Relaxed structures: P2/c ScTaO4(110) on Cmc21 BaMgF4(010)

2 cells of ScTaO4(110) on 3 of BaMgF4(010), with [1-10] along [10-1]; the film is strained by −1.7% and −4.9% in the plane and +3.6% along its normal. The learned potential PET-MAD placed the film on the substrate, for up to three pairs of terminations. DFT then relaxed up to 6 Å on each side of the interface, with the rest of the substrate held and the rest of the film rigid, and the same atoms of each slab alone.

The interface (18 Ba, 72 F, 18 Mg, 80 O, 20 Sc and 20 Ta atoms), relaxed in r2SCAN+rVV10:
228
Lattice="4.1085 5.7646 0 -8.217 5.7646 0 0 0 53.76" pbc="T T F"
F -2.054 4.315 6.689
F 2.054 4.315 6.689
F -2.054 10.079 6.689
F -6.163 7.196 7.065
F -2.054 7.196 7.065
F 2.054 7.196 7.065
Ba -4.111 2.891 7.553
Ba -0.003 2.891 7.553
Ba -4.111 8.656 7.553
Mg -6.162 5.606 8.13
Mg -2.054 5.606 8.13
Mg 2.055 5.606 8.13
F -4.109 5.572 8.301
F 0 5.572 8.301
F -4.109 11.337 8.301
F -2.055 3.886 9.211
F 2.054 3.886 9.211
F -2.055 9.651 9.211
F -6.163 6.726 9.763
F -2.054 6.726 9.763
F 2.054 6.726 9.763
F 0.001 2.664 10.591
F -4.108 8.429 10.591
F 0.001 8.429 10.591
Mg -2.053 2.69 10.734
Mg -6.161 8.455 10.734
Mg -2.053 8.455 10.734
Ba -4.109 5.752 11.562
Ba 0 5.752 11.562
Ba -4.109 11.516 11.562
F -2.054 4.199 11.921
F 2.054 4.199 11.921
F -2.054 9.963 11.921
F -2.054 1.515 12.289
F -6.163 7.279 12.289
F -2.054 7.279 12.289
F -4.108 4.397 13.811
F 0 4.397 13.811
F -4.109 10.162 13.811
F 0 1.317 14.179
F -4.108 7.081 14.179
F 0 7.081 14.179
Ba -2.054 2.869 14.537
Ba -6.163 8.634 14.537
Ba -2.054 8.634 14.537
Mg -4.109 5.569 15.364
Mg 0 5.569 15.364
Mg -4.109 11.334 15.364
F -6.163 5.54 15.488
F -2.054 5.54 15.488
F 2.054 5.54 15.488
F -4.109 3.819 16.293
F 0 3.819 16.293
F -4.109 9.584 16.293
F 0 0.937 16.928
F -4.108 6.702 16.928
F 0 6.702 16.928
F -2.054 2.657 17.734
F -6.163 8.422 17.734
F -2.054 8.422 17.734
Mg 0 2.687 17.858
Mg -4.108 8.452 17.858
Mg 0 8.452 17.858
Ba -6.163 5.752 18.684
Ba -2.054 5.752 18.684
Ba 2.054 5.752 18.684
F -4.108 4.199 19.043
F 0 4.199 19.043
F -4.108 9.963 19.043
F 0 1.515 19.411
F -4.108 7.279 19.411
F 0 7.279 19.411
F -6.163 4.397 20.933
F -2.054 4.397 20.933
F 2.054 4.397 20.933
F -6.163 7.081 21.301
F -2.054 7.081 21.301
F 2.054 7.081 21.301
Ba -0.011 2.844 21.708
Ba -4.107 8.625 21.67
Ba 0.006 8.623 21.699
Mg -6.157 5.577 22.476
Mg -2.059 5.57 22.492
Mg 2.056 5.582 22.474
F -4.114 5.54 22.609
F 0.003 5.529 22.639
F -4.102 11.321 22.564
F -2.058 3.839 23.441
F -2.104 9.612 23.461
F 2.108 3.982 23.64
F 2.074 6.825 23.937
F -6.167 6.832 23.962
F -2.056 6.737 24.051
F -0.018 8.418 24.846
F 0.025 2.768 24.898
F -4.114 8.407 24.998
Mg -2.061 2.713 25.076
Mg -2.037 8.451 25.073
Mg -6.175 8.453 25.158
Ba -4.114 11.448 25.541
Ba -4.161 5.713 25.694
Ba 0.06 5.676 25.677
F -2.053 4.305 26.116
F -2.075 10.011 26.136
F 2.166 4.182 26.448
F 2.03 7.134 26.43
F -6.278 7.108 26.525
F -1.999 7.172 26.591
O 3.745 5.687 28.154
O -3.519 5.78 28.243
O 0.658 3.126 28.312
O -0.441 8.457 28.274
Sc 2.247 4.339 28.727
Sc -2.031 7.256 28.734
Ta 0.413 1.424 29.007
Ta -3.724 4.132 29.105
O -1.967 3.773 29.406
O 1.163 5.856 29.354
O -6.095 6.753 29.429
O -3.053 8.787 29.365
O -0.497 1.616 30.631
O -1.336 6.484 30.563
O -5.442 9.394 30.618
O -4.659 4.499 30.681
Ta 0.522 6.232 31.047
Ta -3.585 9.127 31.113
O -3.263 2.317 31.337
Sc -1.459 3.319 31.268
Sc -5.585 6.234 31.278
O -7.347 5.194 31.401
O 0.267 4.284 31.508
O -3.825 7.151 31.498
O 2.059 5.724 32.284
O -2.044 8.587 32.305
O -2.556 4.721 32.4
O -6.675 7.622 32.417
Sc -0.213 0.692 32.624
Sc -4.318 3.569 32.626
Ta 1.783 3.713 32.659
Ta -2.317 6.574 32.667
O -0.444 6.482 33.074
O -4.556 9.36 33.087
O -1.057 2.511 33.237
O -5.15 5.399 33.245
O 1.137 4.049 34.381
O -2.971 6.931 34.381
O -3.613 3.043 34.487
O -7.722 5.926 34.487
Ta -1.743 2.908 34.927
Ta -5.851 5.79 34.927
Sc 0.273 5.855 34.958
Sc -3.835 8.738 34.958
O -1.456 4.752 35.205
O -5.565 7.634 35.205
O 2.091 6.671 35.258
O -2.017 9.553 35.258
O -0.249 2.331 36.131
O -4.357 5.213 36.131
O -0.81 7.135 36.18
O -4.918 10.017 36.18
Sc 1.568 3.15 36.43
Sc -2.54 6.032 36.43
Ta 3.583 6.097 36.464
Ta -0.526 8.979 36.464
O -2.762 3.08 36.9
O -6.87 5.962 36.9
O 0.702 4.955 37.009
O -3.407 7.837 37.009
O 2.909 6.413 38.178
O -1.2 9.296 38.178
O -1.842 5.408 38.284
O -5.95 8.29 38.284
Ta 0.028 5.273 38.724
Ta -4.08 8.155 38.724
Sc -2.064 2.455 38.755
Sc -6.173 5.338 38.755
O 0.315 7.117 39.002
O -3.793 9.999 39.002
O -0.246 3.271 39.055
O -4.355 6.153 39.055
O 1.523 4.696 39.928
O -2.586 7.578 39.928
O -3.147 3.735 39.978
O -7.255 6.617 39.978
Sc 3.339 5.514 40.227
Sc -0.769 8.397 40.227
Ta 1.245 2.697 40.261
Ta -2.863 5.579 40.261
O -0.991 5.444 40.697
O -5.099 8.327 40.697
O -1.635 1.555 40.806
O -5.744 4.437 40.806
O 0.552 3.084 41.954
O -3.556 5.966 41.954
O -0.048 7.796 42.08
O -4.156 10.678 42.08
Ta -2.284 1.918 42.513
Ta -6.393 4.8 42.513
Sc -0.301 4.889 42.564
Sc -4.41 7.771 42.564
O -2.059 3.767 42.791
O -6.167 6.649 42.791
O 1.524 5.676 42.89
O -2.585 8.558 42.89
O -0.766 1.339 43.671
O -4.874 4.222 43.671
O -1.372 6.19 43.749
O -5.481 9.072 43.749
Sc 0.981 2.276 43.97
Sc -3.127 5.159 43.97
Ta 3.085 5.135 44.053
Ta -1.024 8.017 44.053
O -0.044 3.959 44.595
O -4.153 6.841 44.595
O 0.839 7.777 44.56
O -3.27 10.659 44.56
O 2.518 5.457 45.775
O -1.59 8.339 45.775
O -2.57 4.846 45.868
O -6.678 7.729 45.868
Ta -0.903 4.225 46.249
Ta -5.011 7.107 46.249
Sc 1.405 6.959 46.357
Sc -2.703 9.841 46.357
O -1.394 2.588 47.031
O -5.503 5.47 47.031
O 0.035 5.629 47.067
O -4.073 8.511 47.067

The strained slab of P2/c ScTaO4(110) alone (80 O, 20 Sc and 20 Ta atoms), relaxed in r2SCAN+rVV10:
120
Lattice="4.1085 5.7646 0 -8.217 5.7646 0 0 0 32" pbc="T T F"
O 3.573 5.758 6.516
O -0.536 8.64 6.516
O 0.883 3.042 6.564
O -3.226 5.924 6.564
Sc 2.208 4.426 7.222
Sc -1.902 7.308 7.222
Ta 0.388 1.403 7.337
Ta -3.721 4.285 7.337
O -2.056 3.666 7.734
O -6.164 6.549 7.735
O 1.095 5.916 7.833
O -3.014 8.799 7.833
O -0.458 1.661 8.991
O -4.566 4.543 8.991
O -1.344 6.504 9.033
O -5.453 9.386 9.033
Sc -1.486 3.34 9.621
Sc -5.594 6.223 9.622
Ta 0.522 6.249 9.553
Ta -3.587 9.131 9.553
O -3.239 2.314 9.845
O -7.347 5.196 9.845
O 0.258 4.277 9.93
O -3.85 7.159 9.929
O 2.083 5.714 10.708
O -2.026 8.596 10.708
O -2.552 4.733 10.803
O -6.66 7.615 10.803
Sc -0.199 0.729 11.033
Sc -4.308 3.611 11.033
Ta 1.776 3.701 11.073
Ta -2.332 6.583 11.073
O -0.456 6.463 11.508
O -4.564 9.345 11.508
O -1.057 2.532 11.638
O -5.166 5.415 11.638
O 1.132 4.056 12.788
O -2.977 6.939 12.788
O -3.619 3.051 12.893
O -7.727 5.934 12.893
Ta -1.748 2.916 13.333
Ta -5.857 5.798 13.333
Sc 0.267 5.863 13.365
Sc -3.841 8.745 13.365
O -1.462 4.76 13.611
O -5.57 7.642 13.611
O 2.085 6.679 13.664
O -2.023 9.561 13.664
O -0.254 2.339 14.537
O -4.363 5.221 14.537
O -0.815 7.142 14.587
O -4.924 10.025 14.587
Sc 1.563 3.157 14.837
Sc -2.546 6.04 14.837
Ta 3.577 6.104 14.87
Ta -0.531 8.987 14.87
O -2.767 3.087 15.306
O -6.876 5.97 15.306
O 0.696 4.962 15.415
O -3.412 7.845 15.415
O 2.903 6.421 16.585
O -1.205 9.303 16.585
O -1.847 5.416 16.691
O -5.956 8.298 16.691
Ta 0.023 5.281 17.13
Ta -4.086 8.163 17.13
Sc -2.07 2.463 17.162
Sc -6.178 5.346 17.162
O 0.31 7.125 17.409
O -3.799 10.007 17.409
O -0.252 3.279 17.462
O -4.36 6.161 17.462
O 1.517 4.704 18.334
O -2.591 7.586 18.334
O -3.152 3.743 18.384
O -7.261 6.625 18.384
Sc 3.334 5.522 18.634
Sc -0.774 8.404 18.634
Ta 1.24 2.705 18.667
Ta -2.869 5.587 18.667
O -0.996 5.452 19.103
O -5.104 8.335 19.103
O -1.641 1.563 19.212
O -5.749 4.445 19.212
O 0.547 3.092 20.361
O -3.562 5.974 20.361
O -0.053 7.804 20.487
O -4.162 10.686 20.487
Ta -2.29 1.926 20.92
Ta -6.398 4.808 20.92
Sc -0.307 4.897 20.97
Sc -4.415 7.779 20.97
O -2.064 3.775 21.198
O -6.173 6.657 21.198
O 1.518 5.683 21.297
O -2.59 8.566 21.297
O -0.771 1.347 22.077
O -4.88 4.229 22.077
O -1.378 6.198 22.155
O -5.486 9.08 22.155
Sc 0.976 2.284 22.376
Sc -3.133 5.167 22.376
Ta 3.079 5.143 22.46
Ta -1.029 8.025 22.46
O -0.05 3.967 23.002
O -4.158 6.849 23.002
O 0.833 7.785 22.967
O -3.275 10.667 22.967
O 2.513 5.465 24.181
O -1.596 8.347 24.181
O -2.575 4.854 24.274
O -6.684 7.737 24.274
Ta -0.908 4.233 24.656
Ta -5.017 7.115 24.656
Sc 1.4 6.967 24.764
Sc -2.708 9.849 24.764
O -1.4 2.596 25.438
O -5.508 5.478 25.438
O 0.03 5.637 25.473
O -4.079 8.519 25.473
